Relaxed point defects in La2O2Te (I4/mmm)

Each is one defect in a periodic cell, named by the atoms that it adds and removes. Nearby atoms may have rearranged, and its site needn't be the most stable one. Unless it was free, the lattice is the bulk crystal's, which may come from another functional.

One O vacancy (La24O23Te12, charge +2), loosely relaxed in r2SCAN:
59
Lattice="8.2622 -8.2622 0 10.3278 2.0655 -6.5793 10.3278 2.0655 6.5793" pbc="T T T"
Te 18.585 -6.156 -6.506
La 16.341 -4.121 -4.627
La 12.386 0.002 -4.474
O 16.642 -6.072 -3.295
O 14.44 -4.127 -3.347
O 16.625 -2.165 -3.293
O 20.538 -2.184 -3.299
O 8.266 -2.057 -3.296
O 12.387 -2.065 -3.294
O 6.227 0.034 -3.287
O 14.459 -0.001 -3.289
O 12.289 2.17 -3.291
O 10.331 -0.011 -3.241
O 18.587 0.014 -3.244
La 10.322 -6.214 -2.107
La 14.465 -6.176 -2.109
La 6.205 -2.059 -2.102
La 10.323 -2.109 -2.077
La 14.459 -2.074 -2.111
La 22.712 -2.078 -2.111
La 14.457 2.076 -2.112
La 18.596 2.114 -2.084
La 18.589 -1.879 -1.961
La 10.329 1.885 -1.957
Te 16.562 -4.123 -0.066
Te 20.612 -4.13 -0.068
Te 12.432 -4.122 -0.011
Te 24.758 -4.136 0
Te 4.149 -0.006 -0.002
Te 8.271 -0.027 0.004
Te 12.412 -0.023 -0.007
Te 16.502 0.036 -0.004
Te 20.661 0.024 0.005
Te 24.765 0.005 0.004
Te 8.246 -4.168 0.073
La 10.513 -6.204 1.953
La 14.51 -6.199 2.073
La 6.203 -2.064 2.103
La 10.312 -2.074 2.099
La 14.454 -2.069 2.103
La 18.578 -2.068 2.1
La 22.664 -2.061 2.072
La 10.339 2.068 2.102
La 14.462 2.07 2.101
La 18.604 2.078 2.106
O 12.411 -6.199 3.239
O 16.535 -6.185 3.292
O 14.455 -4.133 3.278
O 18.589 -4.129 3.281
O 22.722 -4.124 3.278
O 12.36 -2.095 3.292
O 16.521 -2.056 3.287
O 20.642 -2.075 3.295
O 6.202 0.003 3.285
O 10.328 -0.004 3.284
O 14.461 0.002 3.285
O 12.396 2.06 3.287
La 16.527 -4.112 4.468
La 12.392 -0.001 4.476

One O vacancy (La24O23Te12, charge +1, atomic moments summing to 0.3 μB), relaxed in r2SCAN:
59
Lattice="8.2622 -8.2622 0 10.3278 2.0655 -6.5793 10.3278 2.0655 6.5793" pbc="T T T"
Te 14.453 -2.064 -6.575
Te 18.59 -6.171 -6.537
La 16.423 -4.129 -4.55
La 12.388 0.002 -4.478
O 16.58 -6.139 -3.296
O 14.45 -4.129 -3.315
O 8.264 -2.062 -3.293
O 12.39 -2.066 -3.297
O 16.572 -2.113 -3.292
O 20.6 -2.118 -3.297
O 6.209 0.016 -3.289
O 10.328 -0.006 -3.266
O 14.457 0.002 -3.289
O 18.587 0.007 -3.266
O 12.342 2.121 -3.292
La 10.325 -6.201 -2.101
La 14.462 -6.187 -2.107
La 6.2 -2.061 -2.101
La 10.327 -2.088 -2.087
La 14.46 -2.067 -2.106
La 22.717 -2.068 -2.107
La 14.458 2.073 -2.103
La 18.59 2.092 -2.088
La 18.59 -1.962 -2.032
La 10.328 1.964 -2.03
Te 20.628 -4.13 -0.051
Te 8.259 -4.152 0.043
Te 12.401 -4.132 -0.004
Te 16.55 -4.128 -0.05
Te 24.779 -4.124 -0.002
Te 4.134 0.001 0.005
Te 8.265 -0.003 0.001
Te 12.397 -0.002 -0.007
Te 16.523 0.008 -0.009
Te 20.652 0.009 -0.002
La 10.433 -6.199 2.024
La 14.483 -6.196 2.083
La 6.199 -2.068 2.1
La 10.32 -2.069 2.099
La 14.458 -2.066 2.096
La 18.584 -2.067 2.096
La 22.694 -2.066 2.08
La 10.332 2.067 2.097
La 14.459 2.068 2.096
La 18.594 2.07 2.099
O 12.402 -6.196 3.266
O 16.529 -6.19 3.291
O 14.46 -4.13 3.279
O 18.589 -4.129 3.284
O 22.72 -4.127 3.281
O 12.379 -2.078 3.29
O 16.523 -2.061 3.29
O 20.649 -2.069 3.291
O 6.2 0.003 3.283
O 10.326 0.001 3.286
O 14.459 0.002 3.284
O 12.393 2.066 3.29
La 16.525 -4.122 4.477
La 12.392 0.002 4.477

One Te vacancy (La24O24Te11, charge +2), loosely relaxed in r2SCAN:
59
Lattice="8.2622 -8.2622 0 10.3278 2.0655 -6.5793 10.3278 2.0655 6.5793" pbc="T T T"
La 16.491 -4.095 -4.43
La 12.429 -0.035 -4.435
O 16.533 -6.206 -3.312
O 14.461 -4.118 -3.257
O 18.599 -4.136 -3.301
O 22.752 -4.111 -3.256
O 12.406 -2.063 -3.261
O 16.516 -2.059 -3.264
O 6.163 -0.02 -3.251
O 10.319 0.007 -3.309
O 14.459 -0.008 -3.254
O 12.386 2.073 -3.311
La 10.382 -6.142 -2.179
La 18.541 2.016 -2.177
La 14.461 -6.191 -2.096
La 6.165 -2.101 -2.103
La 10.328 -2.06 -2.096
La 18.589 -2.068 -2.092
La 22.759 -2.03 -2.101
La 10.329 2.064 -2.097
La 14.453 2.069 -2.09
La 14.462 -2.064 -2.031
Te 8.257 -4.447 -0.002
Te 16.583 -4.178 -0.008
Te 4.133 -4.128 -0.002
Te 12.403 -4.125 -0.007
Te 25.112 -4.141 -0.002
Te 20.742 -4.027 -0.01
Te 8.171 -0.096 -0.015
Te 3.815 0.004 -0.008
Te 12.343 0.048 -0.016
Te 16.524 -0.005 -0.013
Te 20.653 0.315 -0.007
La 14.459 -2.064 2.016
La 14.462 -6.199 2.078
La 6.162 -2.088 2.089
La 10.327 -2.062 2.078
La 18.593 -2.068 2.074
La 22.757 -2.031 2.086
La 10.33 2.065 2.081
La 14.458 2.063 2.076
La 10.382 -6.146 2.154
La 18.533 2.011 2.153
O 14.456 -4.121 3.235
O 22.756 -4.11 3.235
O 8.243 -2.099 3.247
O 12.404 -2.068 3.245
O 16.516 -2.067 3.242
O 20.678 -2.028 3.242
O 6.164 -0.014 3.247
O 14.463 -0.01 3.24
O 16.532 -6.205 3.289
O 10.349 -4.099 3.318
O 18.597 -4.134 3.284
O 10.322 0.006 3.282
O 18.57 -0.034 3.315
O 12.388 2.077 3.291
La 16.487 -4.099 4.411
La 12.428 -0.03 4.407

One Te vacancy (La24O24Te11, charge +1, atomic moments summing to 0.3 μB), loosely relaxed in r2SCAN:
59
Lattice="8.2622 -8.2622 0 10.3278 2.0655 -6.5793 10.3278 2.0655 6.5793" pbc="T T T"
La 16.514 -4.117 -4.469
La 12.406 -0.014 -4.473
O 16.523 -6.201 -3.306
O 14.462 -4.124 -3.28
O 18.595 -4.131 -3.296
O 12.399 -2.061 -3.282
O 16.52 -2.066 -3.282
O 6.182 -0.014 -3.275
O 10.321 -0.002 -3.298
O 14.457 -0.006 -3.282
O 12.393 2.065 -3.306
La 10.351 -6.175 -2.138
La 14.459 -6.196 -2.101
La 6.178 -2.084 -2.096
La 10.325 -2.065 -2.097
La 14.46 -2.063 -2.068
La 18.596 -2.065 -2.102
La 22.742 -2.044 -2.104
La 18.57 2.048 -2.139
La 10.327 2.065 -2.116
La 14.457 2.07 -2.102
Te 8.262 -4.294 -0.013
Te 16.562 -4.153 -0.008
Te 12.41 -4.121 -0.011
Te 20.707 -4.071 -0.012
Te 24.968 -4.14 -0.002
Te 8.214 -0.056 -0.016
Te 3.952 0.006 -0.012
Te 12.359 0.028 -0.011
Te 16.513 -0.008 0.001
Te 20.655 0.169 -0.009
La 14.459 -2.065 2.044
La 10.351 -6.176 2.118
La 14.459 -6.2 2.086
La 6.182 -2.083 2.083
La 10.325 -2.066 2.083
La 18.596 -2.062 2.083
La 22.739 -2.046 2.083
La 18.566 2.044 2.116
La 10.328 2.066 2.099
La 14.459 2.067 2.083
O 12.406 -6.184 3.303
O 16.525 -6.194 3.287
O 10.343 -4.115 3.296
O 14.464 -4.122 3.26
O 18.596 -4.128 3.277
O 22.737 -4.116 3.257
O 8.25 -2.08 3.267
O 12.401 -2.061 3.264
O 16.519 -2.067 3.262
O 20.671 -2.047 3.266
O 6.185 -0.011 3.261
O 10.328 0 3.279
O 14.457 -0.006 3.261
O 18.575 -0.015 3.299
O 12.396 2.069 3.287
La 16.513 -4.114 4.454
La 12.407 -0.011 4.456
Te 14.46 -2.065 6.573

One La vacancy (La23O24Te12, charge -3), loosely relaxed in r2SCAN:
59
Lattice="8.2622 -8.2622 0 10.3278 2.0655 -6.5793 10.3278 2.0655 6.5793" pbc="T T T"
Te 14.463 -2.067 -6.573
La 16.569 -4.173 -4.431
La 12.353 0.041 -4.433
O 12.608 2.07 -3.457
O 16.318 -6.198 -3.449
O 18.595 -3.92 -3.449
O 10.328 -0.205 -3.447
O 12.406 -6.194 -3.281
O 10.331 -4.12 -3.275
O 6.172 -0.031 -3.26
O 18.587 -0.011 -3.274
O 16.512 2.065 -3.28
O 14.444 -4.108 -3.239
O 12.418 -2.083 -3.245
O 16.501 -2.048 -3.244
O 14.476 -0.024 -3.237
La 10.333 -6.191 -2.122
La 14.532 -6.199 -2.093
La 6.205 -2.058 -2.073
La 18.594 -2.136 -2.093
La 22.716 -2.068 -2.072
La 10.327 -1.992 -2.093
La 14.387 2.071 -2.094
La 18.585 2.065 -2.121
La 14.46 -2.065 -2.049
Te 12.373 -4.156 0.034
Te 8.255 -4.135 -0.042
Te 24.789 -4.119 -0.037
Te 4.129 -0.009 -0.039
Te 16.549 0.027 0.037
Te 20.668 0.003 -0.038
Te 16.463 -4.069 0.065
Te 20.718 -4.069 0.064
Te 8.2 -0.061 0.063
Te 12.458 -0.059 0.065
La 10.328 2.065 1.987
La 10.285 -6.241 2.133
La 14.437 -6.201 2.103
La 6.175 -2.088 2.135
La 10.323 -2.087 2.105
La 14.458 -2.067 2.105
La 18.594 -2.045 2.104
La 22.744 -2.045 2.134
La 14.481 2.069 2.104
La 18.637 2.111 2.137
O 12.421 -6.164 3.321
O 16.535 -6.2 3.257
O 10.361 -4.103 3.314
O 14.465 -4.13 3.299
O 18.593 -4.141 3.251
O 12.395 -2.058 3.308
O 16.524 -2.072 3.306
O 10.325 0.013 3.252
O 14.455 0 3.299
O 18.561 -0.025 3.312
O 12.383 2.069 3.256
La 16.537 -4.141 4.464
La 12.384 0.015 4.464
Te 10.326 2.066 6.519

One interstitial O atom (La24O25Te12, charge -2), relaxed in r2SCAN:
61
Lattice="8.2622 -8.2622 0 10.3278 2.0655 -6.5793 10.3278 2.0655 6.5793" pbc="T T T"
La 16.521 -4.149 -4.481
La 12.387 -0.017 -4.482
O 16.521 -6.149 -3.257
O 10.324 -4.146 -3.28
O 14.456 -4.144 -3.283
O 18.597 -4.133 -3.286
O 22.719 -4.147 -3.29
O 12.393 -2.078 -3.29
O 16.517 -2.089 -3.296
O 18.589 -0.07 -3.32
O 10.383 -0.013 -3.255
O 14.445 -0.021 -3.292
O 12.404 2.058 -3.292
O 6.133 -0.015 -3.249
La 10.332 -6.206 -2.093
La 14.455 -6.208 -2.098
La 6.194 -2.081 -2.094
La 10.325 -2.076 -2.098
La 14.453 -2.084 -2.093
La 18.591 -2.073 -2.099
La 22.721 -2.078 -2.091
La 10.33 2.057 -2.099
La 14.463 2.051 -2.1
La 18.588 2.058 -2.078
Te 8.441 -8.091 -0.001
Te 16.513 -4.184 -0.004
Te 20.592 -4.206 -0.003
Te 4.191 -4.088 -0.002
Te 8.268 -4.101 0.001
Te 12.393 -4.139 0
Te 24.608 -3.971 0
Te 16.339 -0.198 -0.003
Te 20.848 -0.209 -0.003
Te 4.162 -0.003 0.001
Te 8.254 -0.009 0
Te 12.352 -0.025 -0.003
O 18.607 2.026 -0.001
La 10.334 -6.206 2.089
La 14.457 -6.211 2.094
La 6.193 -2.083 2.096
La 10.325 -2.079 2.096
La 14.454 -2.085 2.091
La 18.59 -2.074 2.096
La 22.715 -2.081 2.087
La 14.462 2.048 2.098
La 10.33 2.054 2.093
La 18.584 2.056 2.075
O 6.136 -0.012 3.248
O 16.524 -6.148 3.252
O 10.326 -4.145 3.279
O 14.459 -4.144 3.28
O 18.598 -4.133 3.282
O 22.717 -4.147 3.286
O 12.394 -2.079 3.287
O 16.516 -2.09 3.294
O 18.588 -0.07 3.319
O 10.387 -0.011 3.251
O 14.446 -0.021 3.29
O 12.403 2.056 3.289
La 16.524 -4.149 4.478
La 12.388 -0.015 4.48

One interstitial O atom (La24O25Te12, charge -1, atomic moments summing to 0.6 μB), loosely relaxed in r2SCAN:
61
Lattice="8.2622 -8.2622 0 10.3278 2.0655 -6.5793 10.3278 2.0655 6.5793" pbc="T T T"
La 16.521 -4.138 -4.473
La 12.385 0.004 -4.478
O 16.516 -6.152 -3.264
O 14.452 -4.142 -3.277
O 18.588 -4.124 -3.281
O 22.716 -4.141 -3.295
O 12.378 -2.07 -3.296
O 16.506 -2.073 -3.297
O 10.342 -0.002 -3.28
O 14.438 -0.011 -3.294
O 18.578 -0.03 -3.296
O 12.39 2.069 -3.29
O 16.465 2.058 -3.321
La 10.318 -6.197 -2.092
La 14.453 -6.208 -2.089
La 18.58 -6.197 -2.1
La 6.183 -2.071 -2.095
La 10.309 -2.061 -2.098
La 14.44 -2.07 -2.094
La 18.57 -2.069 -2.105
La 22.73 -2.087 -2.121
La 14.45 2.055 -2.1
La 18.568 2.076 -2.078
Te 8.384 -8.134 -0.005
Te 16.522 -4.171 0.003
Te 8.238 -4.087 -0.004
Te 12.387 -4.131 0.002
Te 20.64 -4.133 0.001
Te 24.765 -4.121 -0.002
Te 16.376 -0.137 0
Te 20.789 -0.139 -0.003
Te 4.143 -0.017 -0.003
Te 8.258 0.005 0
Te 12.331 0.011 0
Te 24.775 -0.004 -0.004
O 19.11 1.525 -0.002
La 10.32 -6.197 2.091
La 14.454 -6.211 2.088
La 6.186 -2.069 2.095
La 10.31 -2.064 2.093
La 14.442 -2.072 2.086
La 18.57 -2.071 2.1
La 22.727 -2.09 2.12
La 10.317 2.063 2.092
La 14.448 2.053 2.096
La 18.564 2.072 2.074
O 16.518 -6.149 3.261
O 10.319 -4.13 3.285
O 14.453 -4.139 3.274
O 18.587 -4.124 3.279
O 22.713 -4.142 3.294
O 12.379 -2.07 3.291
O 16.505 -2.079 3.293
O 20.644 -2.066 3.294
O 10.347 -0.001 3.274
O 14.437 -0.012 3.289
O 18.575 -0.033 3.296
O 12.389 2.068 3.286
O 16.459 2.055 3.321
La 16.52 -4.137 4.478
La 12.385 0.007 4.477

One interstitial Te atom (La24O24Te13, charge -2), relaxed in r2SCAN:
61
Lattice="8.2622 -8.2622 0 10.3278 2.0655 -6.5793 10.3278 2.0655 6.5793" pbc="T T T"
La 16.513 -4.214 -4.531
La 12.309 -0.012 -4.529
La 8.275 0.016 -4.234
O 16.52 -2.202 -3.546
O 14.323 -0.015 -3.543
O 14.429 -4.18 -3.332
O 18.614 -4.167 -3.322
O 12.344 -2.095 -3.334
O 12.358 2.088 -3.329
O 12.368 -6.163 -3.171
O 16.554 -6.148 -3.163
O 10.363 -4.157 -3.164
O 10.375 0.028 -3.161
O 8.397 -2.055 -2.956
O 6.198 0.135 -2.948
La 14.445 -2.083 -2.26
La 18.612 -2.078 -2.25
La 14.448 2.082 -2.248
La 10.325 -6.197 -1.965
La 14.469 -6.114 -1.964
La 18.638 -6.149 -2.035
La 10.411 -2.056 -1.966
La 22.676 -2.112 -2.043
La 6.196 -2.065 -1.94
Te 16.525 -0.004 -1.384
Te 24.76 -4.308 0.04
Te 8.31 -4.176 0.042
Te 12.446 -4.082 0.042
Te 20.651 -4.129 0.042
Te 16.548 -3.959 0.042
Te 24.69 -0.103 0.041
Te 4.078 0.045 0.045
Te 12.552 0.031 0.042
Te 20.495 -0.035 0.039
Te 8.361 0.101 0.042
Te 20.604 4.081 0.04
Te 16.524 0.004 1.467
La 10.33 -6.201 2.049
La 14.475 -6.118 2.04
La 6.195 -2.071 2.023
La 10.41 -2.052 2.043
La 18.633 -6.153 2.123
La 22.671 -2.115 2.12
La 14.446 -2.081 2.334
La 18.602 -2.087 2.329
La 14.433 2.077 2.331
O 8.403 -2.06 3.041
O 6.195 0.139 3.041
O 10.367 -4.155 3.241
O 10.374 0.03 3.248
O 12.373 -6.164 3.25
O 16.554 -6.151 3.251
O 14.428 -4.179 3.409
O 18.611 -4.169 3.411
O 12.344 -2.098 3.414
O 12.351 2.086 3.42
O 16.525 -2.207 3.615
O 14.317 -0.008 3.618
La 8.271 0.012 4.325
La 16.507 -4.21 4.617
La 12.31 -0.016 4.617

One interstitial Te atom (La24O24Te13, charge -1, atomic moments summing to 0.6 μB), relaxed in r2SCAN:
61
Lattice="8.2622 -8.2622 0 10.3278 2.0655 -6.5793 10.3278 2.0655 6.5793" pbc="T T T"
Te 10.287 2.029 -6.537
La 16.513 -4.192 -4.518
La 12.33 -0.012 -4.517
La 8.29 0.032 -4.263
O 16.52 -2.163 -3.497
O 14.362 -0.012 -3.495
O 14.431 -4.177 -3.323
O 18.611 -4.164 -3.321
O 12.348 -2.092 -3.328
O 12.36 2.086 -3.328
O 12.37 -6.166 -3.175
O 16.55 -6.151 -3.173
O 10.359 -4.155 -3.17
O 10.372 0.024 -3.171
O 8.357 -2.057 -3.004
O 6.198 0.096 -2.998
La 14.428 -2.098 -2.232
La 18.625 -2.096 -2.226
La 14.428 2.097 -2.226
La 10.326 -6.196 -1.963
La 18.633 -6.154 -2.037
La 14.468 -6.136 -1.979
La 10.389 -2.056 -1.982
La 22.68 -2.109 -2.042
La 6.197 -2.065 -1.939
Te 16.524 -0.004 -1.3
Te 24.767 -4.3 0.042
Te 8.29 -4.158 0.041
Te 12.434 -4.097 0.04
Te 20.653 -4.13 0.043
Te 16.539 -3.963 0.042
Te 24.705 -0.086 0.041
Te 4.102 0.025 0.041
Te 12.549 0.022 0.043
Te 20.499 -0.024 0.042
Te 8.347 0.085 0.036
Te 16.524 0.004 1.383
La 10.328 -6.2 2.046
La 6.196 -2.07 2.021
La 18.631 -6.156 2.123
La 14.473 -6.141 2.058
La 10.388 -2.054 2.058
La 22.676 -2.112 2.119
La 14.428 -2.098 2.311
La 18.617 -2.101 2.306
La 14.42 2.092 2.309
O 8.363 -2.06 3.09
O 6.197 0.099 3.088
O 10.362 -4.154 3.247
O 12.373 -6.168 3.254
O 16.553 -6.153 3.259
O 10.373 0.027 3.254
O 14.43 -4.178 3.403
O 18.61 -4.163 3.407
O 12.347 -2.095 3.408
O 12.357 2.085 3.417
O 16.523 -2.168 3.573
O 14.357 -0.008 3.573
La 8.292 0.031 4.351
La 16.51 -4.19 4.603
La 12.331 -0.014 4.604

One interstitial La atom (La25O24Te12, charge +3), relaxed in r2SCAN:
61
Lattice="8.2622 -8.2622 0 10.3278 2.0655 -6.5793 10.3278 2.0655 6.5793" pbc="T T T"
La 16.539 -4.11 -4.502
La 12.415 0.01 -4.499
La 8.494 0.226 -4.494
La 16.52 -0.005 -4.357
O 16.568 -6.165 -3.251
O 14.452 -4.162 -3.3
O 18.605 -4.143 -3.292
O 22.699 -4.125 -3.288
O 12.366 -2.074 -3.305
O 16.518 -2.117 -3.33
O 14.409 -0.012 -3.324
O 12.382 2.079 -3.299
O 12.361 -6.178 -3.24
O 10.352 -4.166 -3.237
O 10.36 0.04 -3.243
La 14.476 -6.192 -2.101
La 10.334 -2.054 -2.101
La 14.425 -2.102 -2.12
La 18.614 -2.097 -2.123
La 14.427 2.09 -2.123
La 18.619 2.1 -2.12
La 10.329 -6.197 -1.965
La 18.645 -6.143 -2.035
La 22.661 -2.122 -2.033
La 6.209 -2.034 -1.47
Te 16.514 -0.005 -0.724
Te 8.288 -8.235 -0.018
Te 12.363 -4.164 -0.019
Te 24.791 -4.18 0.044
Te 8.234 -4.099 -0.01
Te 16.518 -4.095 0.039
Te 20.655 -4.138 -0.001
Te 4.149 -0.026 -0.004
Te 8.264 0.006 -0.003
Te 12.427 -0.007 0.036
Te 20.617 -0.002 0.039
La 10.326 -6.199 2.091
La 14.439 -6.225 2.081
La 14.22 -2.301 2.075
La 18.812 -2.289 2.089
La 10.298 -2.081 2.083
La 22.746 -2.044 2.102
La 10.299 2.039 2.103
La 14.236 2.277 2.097
La 16.526 -0.007 2.172
O 16.518 -2.046 3.201
O 14.478 -0.006 3.202
O 18.565 0 3.221
O 16.528 2.025 3.247
O 16.528 -6.17 3.281
O 10.333 -4.15 3.281
O 14.409 -4.168 3.329
O 18.623 -4.154 3.34
O 8.304 -2.063 3.26
O 12.354 -2.113 3.334
O 6.194 0.047 3.253
O 10.351 0.005 3.277
O 12.367 2.093 3.346
La 16.506 -4.129 4.471
La 12.389 -0.019 4.475
Te 14.464 -2.063 6.557

One interstitial La atom (La25O24Te12, charge +2, atomic moments summing to 0.6 μB), loosely relaxed in r2SCAN:
61
Lattice="8.2622 -8.2622 0 10.3278 2.0655 -6.5793 10.3278 2.0655 6.5793" pbc="T T T"
La 16.536 -4.109 -4.504
La 12.415 0.011 -4.5
La 8.488 0.222 -4.494
O 16.573 -6.163 -3.252
O 14.451 -4.164 -3.294
O 18.604 -4.142 -3.288
O 22.701 -4.125 -3.288
O 12.363 -2.073 -3.298
O 16.518 -2.126 -3.342
O 14.399 -0.011 -3.338
O 12.382 2.08 -3.293
O 12.359 -6.177 -3.237
O 10.353 -4.166 -3.233
O 10.36 0.046 -3.244
La 14.478 -6.205 -2.099
La 14.44 -2.087 -2.132
La 18.601 -2.08 -2.137
La 10.323 -2.048 -2.1
La 14.442 2.078 -2.136
La 18.604 2.085 -2.13
La 10.329 -6.196 -1.955
La 18.645 -6.14 -2.03
La 22.663 -2.123 -2.033
La 6.202 -2.055 -1.409
Te 16.518 -0.004 -0.719
Te 12.375 -4.151 -0.018
Te 24.785 -4.186 0.04
Te 8.276 -4.147 0.006
Te 16.522 -4.085 0.036
Te 20.657 -4.136 0.003
Te 4.11 0.011 0.007
Te 8.296 0.04 0
Te 12.43 -0.002 0.034
Te 20.609 -0.005 0.037
Te 24.753 -0.04 -0.002
La 10.325 -6.201 2.092
La 14.443 -6.226 2.076
La 14.229 -2.291 2.079
La 18.806 -2.284 2.095
La 6.192 -2.069 2.149
La 10.299 -2.081 2.079
La 22.747 -2.043 2.108
La 10.299 2.036 2.109
La 14.24 2.273 2.099
La 16.529 0 2.205
O 8.315 -2.062 3.242
O 16.517 -2.07 3.202
O 14.45 -0.006 3.193
O 18.597 0 3.211
O 6.195 0.056 3.24
O 16.528 2.06 3.233
O 16.528 -6.169 3.284
O 14.407 -4.169 3.326
O 18.623 -4.155 3.343
O 10.334 -4.15 3.284
O 12.354 -2.117 3.333
O 10.353 0.004 3.281
O 12.366 2.094 3.349
La 16.503 -4.121 4.473
La 12.397 -0.021 4.476
Te 18.601 -6.186 6.56

O in place of one La atom (La23O25Te12, charge -1), loosely relaxed in r2SCAN:
60
Lattice="8.2622 -8.2622 0 10.3278 2.0655 -6.5793 10.3278 2.0655 6.5793" pbc="T T T"
La 12.331 -0.019 -4.508
La 16.598 -4.186 -4.425
La 12.427 -4.091 -4.395
O 16.235 -6.256 -3.585
O 10.317 -0.25 -3.497
O 12.574 2 -3.519
O 18.61 -3.987 -3.421
O 14.48 -0.083 -3.366
O 14.457 -4.121 -3.262
O 16.539 -2.064 -3.275
O 16.529 1.986 -3.323
O 8.24 -2.112 -3.247
O 12.414 -2.082 -3.245
La 14.5 -6.27 -2.162
La 10.328 -6.231 -2.162
La 14.397 1.947 -2.212
La 18.601 1.962 -2.187
La 18.614 -2.16 -2.093
La 6.223 -2.116 -2.064
La 14.481 -2.058 -2.109
La 10.321 -2.003 -2.111
Te 8.422 -4.203 -0.084
Te 28.594 -4.184 -0.1
Te 3.984 -0.057 -0.082
Te 20.711 -0.065 -0.089
Te 12.75 -4.194 -0.01
Te 21.291 -4.153 -0.022
Te 24.201 -4.179 -0.015
Te 16.36 -4.058 0.003
Te 8.135 -0.08 0.026
Te 16.579 0.026 -0.005
O 18.357 -3.497 0.051
Te 12.44 -0.074 0.053
La 10.318 -2.124 2.036
La 18.61 -2.065 2.047
La 10.303 1.991 1.987
La 10.28 -6.291 2.103
La 14.429 -6.293 2.083
La 6.201 -2.151 2.057
La 14.475 -2.059 2.089
La 18.631 2.014 2.114
La 14.463 1.943 2.162
O 16.518 -6.257 3.237
O 12.422 -6.232 3.242
O 14.496 -4.17 3.245
O 18.603 -4.194 3.165
O 10.375 -4.143 3.241
O 8.288 -2.107 3.224
O 12.393 -2.065 3.23
O 10.312 -0.033 3.205
O 12.339 2.011 3.243
O 22.714 -4.188 3.299
O 16.55 -2.092 3.264
O 20.665 -2.098 3.286
O 14.439 -0.068 3.342
O 16.487 1.952 3.312
La 12.412 -4.118 4.361
La 16.562 -4.148 4.371
La 12.353 -0.046 4.45
Te 14.562 -2.196 6.526

O in place of one La atom (La23O25Te12, charge -3), loosely relaxed in r2SCAN:
60
Lattice="8.2622 -8.2622 0 10.3278 2.0655 -6.5793 10.3278 2.0655 6.5793" pbc="T T T"
La 16.582 -4.224 -4.473
La 20.613 -4.232 -4.455
La 12.349 0.021 -4.505
O 16.341 -6.245 -3.486
O 18.597 -4.001 -3.456
O 10.334 -0.227 -3.502
O 12.599 2.016 -3.475
O 14.438 -4.157 -3.329
O 22.755 -4.165 -3.269
O 12.4 -2.115 -3.341
O 16.512 -2.097 -3.279
O 14.48 -0.052 -3.325
O 16.531 1.999 -3.289
La 14.518 -6.274 -2.183
La 14.421 -2.074 -2.162
La 10.329 -2.025 -2.169
La 18.595 -2.227 -2.065
La 6.237 -2.109 -2.123
La 22.729 -2.133 -2.079
La 14.391 2.005 -2.112
La 18.604 2.014 -2.141
Te 8.359 -4.168 -0.076
Te 24.875 -4.157 -0.09
Te 4.139 -0.054 -0.073
Te 20.68 -0.057 -0.081
Te 12.545 -4.253 -0.007
Te 20.92 -4.221 0.024
Te 16.008 -3.986 -0.002
O 17.925 -3.353 0.046
Te 8.218 -0.069 0.019
Te 12.429 -0.147 0.027
Te 16.503 -0.013 -0.011
La 18.613 -2.114 2.011
La 10.358 2.005 1.95
La 14.491 2.006 2.048
La 14.433 -6.283 2.125
La 6.211 -2.134 2.106
La 10.326 -2.142 2.105
La 14.424 -2.079 2.126
La 22.752 -2.104 2.063
La 18.644 2.063 2.076
O 16.556 -6.244 3.203
O 18.604 -4.209 3.181
O 22.745 -4.192 3.243
O 10.341 -0.022 3.219
O 12.382 2.015 3.211
O 10.387 -4.169 3.291
O 14.468 -4.18 3.302
O 8.283 -2.108 3.278
O 12.384 -2.098 3.318
O 16.536 -2.128 3.257
O 20.693 -2.114 3.259
O 14.454 -0.033 3.297
O 18.576 -0.045 3.272
O 16.513 1.972 3.256
La 16.554 -4.188 4.424
La 20.673 -4.172 4.397
La 12.386 -0.013 4.461
Te 14.517 -2.102 6.542
Te 10.357 2.032 6.477

O in place of one La atom (La23O25Te12, charge -5), relaxed in r2SCAN:
60
Lattice="8.2622 -8.2622 0 10.3278 2.0655 -6.5793 10.3278 2.0655 6.5793" pbc="T T T"
Te 14.376 -2.031 -6.523
La 16.519 -4.102 -4.379
La 20.57 -4.119 -4.397
La 8.315 0.073 -4.399
La 12.318 0.056 -4.378
La 12.22 -3.993 -4.293
O 16.296 -6.147 -3.443
O 18.565 -3.869 -3.387
O 10.316 -0.057 -3.394
O 12.594 2.12 -3.43
O 12.399 -6.181 -3.214
O 14.439 -4.035 -3.161
O 16.49 -1.97 -3.218
O 6.154 0.039 -3.236
O 14.479 0.056 -3.204
O 8.139 -1.963 -3.096
O 12.497 -1.953 -3.054
O 10.31 -4.302 -2.675
La 14.505 -6.131 -2.077
La 10.314 -1.965 -2.11
La 18.585 -2.025 -2.088
La 22.707 -1.962 -2.085
La 14.385 2.138 -2.082
La 6.161 -1.992 -2.01
La 14.486 -1.992 -1.973
La 10.325 -6.303 -1.93
Te 20.637 0.268 -0.549
Te 8.216 -8.203 0.005
Te 24.773 -4.069 -0.041
Te 4.115 0.001 0.028
Te 8.162 -4.062 0.078
Te 12.412 -4.101 0.135
Te 16.48 -3.994 0.081
Te 20.718 -3.927 0.08
Te 8.164 0.04 0.087
Te 12.481 0.048 0.08
Te 16.589 0.086 0.063
La 18.584 -6.075 1.956
La 14.418 -6.108 2.118
La 6.141 -2.02 2.133
La 10.306 -2.008 2.109
La 14.52 -1.994 2.11
O 20.675 -0.663 2.111
La 14.492 2.161 2.118
La 18.801 -1.918 2.243
O 10.306 0.146 3.119
O 16.514 -6.101 3.241
O 8.209 -1.996 3.235
O 12.43 -1.986 3.223
O 12.386 2.112 3.216
O 12.396 -6.092 3.347
O 14.47 -4.052 3.321
O 18.594 -4.125 3.309
O 10.341 -4.05 3.285
O 6.149 0.083 3.292
O 14.466 0.071 3.293
O 16.519 -2.001 3.378
La 8.26 0.096 4.404
La 12.358 0.071 4.399
La 16.558 -4.06 4.479
